Relaxed point defects in Li2ZnSnSe4 (I-4)

Each is one defect in a periodic cell, named by the atoms that it adds and removes. Nearby atoms may have rearranged, and its site needn't be the most stable one. Unless it was free, the lattice is the bulk crystal's, which may come from another functional.

Li in place of one Zn atom (Li25Se48Sn12Zn11, charge -1), relaxed in r2SCAN+rVV10:
96
Lattice="-8.8303 -8.8303 -5.618 8.8303 -8.8303 -5.618 5.8869 -5.8869 11.2359" pbc="T T T"
Se 1.496 -16.221 -9.772
Li -0.001 -14.716 -8.411
Se 1.495 -19.141 -7.103
Se -4.392 -13.217 -7.099
Se 1.486 -13.201 -7.067
Sn 0.058 -17.659 -5.603
Li -2.919 -14.691 -5.618
Li 2.916 -14.748 -5.619
Sn -0.059 -11.782 -5.605
Sn 5.877 -11.781 -5.616
Li 2.937 -8.834 -5.603
Li 8.825 -8.837 -5.613
Se 4.448 -19.174 -4.153
Se 1.478 -16.197 -4.167
Se -1.473 -13.251 -4.165
Se 4.432 -13.277 -4.157
Se -4.444 -10.272 -4.167
Se 1.428 -10.277 -4.177
Se 7.321 -10.282 -4.16
Se -1.442 -7.387 -4.158
Se 4.45 -7.393 -4.154
Li 2.952 -17.653 -2.818
Li 0.001 -14.727 -2.807
Zn 5.867 -14.73 -2.801
Li -2.947 -11.797 -2.816
Li 2.926 -11.768 -2.793
Li 8.826 -11.791 -2.826
Zn -5.894 -8.848 -2.802
Zn 0.003 -8.848 -2.81
Zn 5.901 -8.822 -2.786
Li -2.941 -5.886 -2.812
Li 2.94 -5.902 -2.806
Se 4.442 -22.045 -1.451
Se 7.326 -13.279 -1.465
Se 1.47 -13.245 -1.452
Se 4.448 -10.27 -1.46
Se -4.435 -7.394 -1.475
Se 1.438 -7.396 -1.454
Se 4.445 -16.156 -1.431
Se -1.443 -10.283 -1.449
Se 7.353 -7.403 -1.448
Se -1.444 -4.394 -1.448
Sn 2.943 -20.597 0.006
Li 5.879 -17.661 0.006
Sn 2.933 -14.662 -0.014
Sn 8.83 -14.715 -0.004
Li 0.026 -11.808 0.002
Li 5.888 -11.774 0.003
Sn -2.95 -8.84 -0.003
Sn 2.942 -8.836 0.003
Li -0.003 -5.898 0.004
Sn 2.951 -2.949 -0.004
Se 1.511 -16.201 1.442
Se -1.514 -13.252 1.449
Se 7.393 -10.332 1.437
Se 1.507 -4.455 1.448
Se 4.384 -19.104 1.471
Se 7.39 -16.214 1.456
Se 4.414 -13.219 1.48
Se 10.265 -13.22 1.466
Se 1.498 -10.319 1.477
Se -1.511 -7.337 1.457
Se 4.391 -7.335 1.452
Zn 8.815 -17.665 2.822
Zn 2.937 -17.629 2.805
Li 0 -14.729 2.8
Li 5.907 -14.708 2.814
Li 11.76 -14.712 2.829
Zn -2.931 -11.8 2.792
Zn 2.95 -11.782 2.802
Zn 8.817 -11.756 2.808
Li -0.012 -8.829 2.816
Li 5.893 -8.841 2.819
Zn 2.958 -5.887 2.815
Se 4.394 -16.189 4.132
Se 10.262 -16.217 4.168
Se 1.495 -13.22 4.159
Se 7.398 -13.21 4.176
Se -1.511 -10.339 4.163
Se 4.371 -10.334 4.169
Se 10.272 -10.326 4.165
Se 7.354 -7.37 4.168
Se 1.5 -7.333 4.16
Se 4.38 -4.458 4.185
Li 2.948 -14.721 5.609
Sn -0.005 -11.782 5.619
Sn 5.883 -11.769 5.622
Li 2.941 -8.829 5.632
Li 8.799 -8.809 5.616
Sn 5.891 -5.951 5.602
Li 2.941 -2.951 5.617
Se 1.433 -10.277 7.08
Se 7.324 -10.286 7.097
Se 4.411 -7.381 7.111
Zn 5.872 -8.825 8.428
Se 7.328 -7.394 9.784
